Li4Mg2Cd2Bi3Sb (Fmm2)

Li4Mg2Cd2Bi3Sb was modelled from Li2MgCdBi2 (P-4m2; itself a constructed crystal) by replacing 25% of the Bi by Sb in an ordered pattern.

Structure relaxed by r2SCAN in our DFT code. Also run on that structure: the hybrid HSE06 (VASP). Relaxed separately: PBEsol (our DFT code).

Computing times, on virtual CPUs of a shared AMD EPYC server
Method | k-points | One run
r2SCAN (our DFT code) | 4×4×4 | 94 s on 1 CPU
PBEsol (our DFT code) | 4×4×4 | 45 s on 1 CPU
HSE06 (VASP) | 2×2×2 | not given
One run is the wall time to compute the 12-atom cell from scratch, at fixed geometry with those k-points, plus any analysis of its bands, orbitals and charges, which differs between methods.

Spin-orbit coupling is left out of the properties listed below, though the crystal holds Bi and Sb.

data_Li4Mg2Cd2Bi3Sb
_symmetry_space_group_name_H-M 'Fmm2'
_symmetry_Int_Tables_number 42
_cell_length_a 9.587
_cell_length_b 9.591
_cell_length_c 13.532
_cell_angle_alpha 90
_cell_angle_beta 90
_cell_angle_gamma 90
loop_
_atom_site_label
_atom_site_fract_x
_atom_site_fract_y
_atom_site_fract_z
Li1 0 0.2525 0.2489
Li2 0.2524 0 0.0005
Mg1 0.2532 0 0.2489
Cd1 0 0.2537 0.0015
Sb1 0 0 0.6275
Bi1 0 0 0.1276
Bi2 0.25 0.25 0.3725

Property | Method and value
Band gap (eV) | r2SCAN gives 0.51, HSE06 gives 0.63, PBEsol gives 0.04
Formation energy (eV/atom) | r2SCAN gives −0.474, PBEsol gives −0.371
Volume per atom (Å³) | r2SCAN gives 25.92, PBEsol gives 25.44
Bulk modulus (GPa) | PBEsol gives 36
Harmonic-mean electron mass (m_e) | r2SCAN gives 0.044
Harmonic-mean hole mass (m_e) | r2SCAN gives 0.10

In r2SCAN the gap is direct in this ordered cell; the valence edge is mainly Bi p and Sb p; the conduction edge is mainly Cd s, Bi s and Li s.

At 0 K, r2SCAN finds no imaginary vibration at the zone centre.